Relaxed structures from a DFT study of rutile TiO2; (110) film clamped to the lattice of IrO2

They can include metastable forms, forms that only their symmetry keeps from distorting, and reference structures, such as a clean host or a free molecule. Many lattices were held, and may come from another functional. Learned potentials proposed many of the starting structures, and made any amorphous part.

A crystal, started in the rutile structure (TiO2), relaxed in PBEsol while clamped as a (110) film:
{"group": "Cmm2", "cell": {"a": 6.325, "b": 6.397, "c": 3.154}, "sites": [["O", "4d", 0.198, 0.5, 0.4756], ["O", "4e", 0, 0.1988, 0.9762], ["Ti", "2a", 0, 0, 0.5533], ["Ti", "2b", 0, 0.5, 0.0443]]}

A crystal, started in the rutile structure (TiO2), loosely relaxed in PBEsol while clamped as a (110) film:
{"group": "C2", "cell": {"a": 8.976, "b": 12.617, "c": 6.325, "beta": 134.8}, "sites": [["O", "4c", 0.0535, 0.4928, 0.3016], ["O", "4c", 0.0545, 0.2451, 0.3042], ["O", "4c", 0.0554, 0.9959, 0.3064], ["O", "4c", 0.0565, 0.7429, 0.3083], ["O", "4c", 0.247, 0.8699, 0.1933], ["O", "4c", 0.2481, 0.8682, 0.8041], ["O", "4c", 0.249, 0.6182, 0.804], ["O", "4c", 0.2495, 0.1206, 0.8053], ["Ti", "4c", 0.2245, 0.372, 0.4681], ["Ti", "4c", 0.2289, 0.7411, 0.9663], ["Ti", "4c", 0.2321, 0.1216, 0.4977], ["Ti", "4c", 0.2442, 0.9908, 0.0156]]}

A crystal, started in the rutile structure (TiO2), loosely relaxed in PBEsol while clamped as a (110) film:
{"group": "C2", "cell": {"a": 8.988, "b": 12.617, "c": 6.325, "beta": 134.72}, "sites": [["O", "4c", 0.052, 0.5065, 0.8022], ["O", "4c", 0.0521, 0.7556, 0.8018], ["O", "4c", 0.0532, 0.2563, 0.8035], ["O", "4c", 0.0532, 0.0055, 0.8031], ["O", "4c", 0.249, 0.1319, 0.3025], ["O", "4c", 0.249, 0.1322, 0.6958], ["O", "4c", 0.2499, 0.8822, 0.6963], ["O", "4c", 0.25, 0.8819, 0.3031], ["Ti", "4c", 0.2475, 0.8642, 0.9972], ["Ti", "4c", 0.2482, 0.2716, 0.4986], ["Ti", "4c", 0.2497, 0.6142, 0.9991], ["Ti", "4c", 0.2499, 0.0215, 0.5008]]}

A crystal, started in the rutile structure (TiO2), relaxed in r2SCAN+rVV10 while clamped as a (110) film:
{"group": "Cmm2", "cell": {"a": 6.327, "b": 6.379, "c": 3.161}, "sites": [["O", "4d", 0.1974, 0.5, 0.4781], ["O", "4e", 0, 0.198, 0.9786], ["Ti", "2a", 0, 0, 0.5472], ["Ti", "2b", 0, 0.5, 0.0406]]}

A crystal, started in the rutile structure (TiO2), relaxed in LDA while clamped as a (110) film:
{"group": "Cmm2", "cell": {"a": 6.279, "b": 6.324, "c": 3.14}, "sites": [["O", "4d", 0.1975, 0.5, 0.478], ["O", "4e", 0, 0.1981, 0.9786], ["Ti", "2a", 0, 0, 0.5471], ["Ti", "2b", 0, 0.5, 0.0409]]}
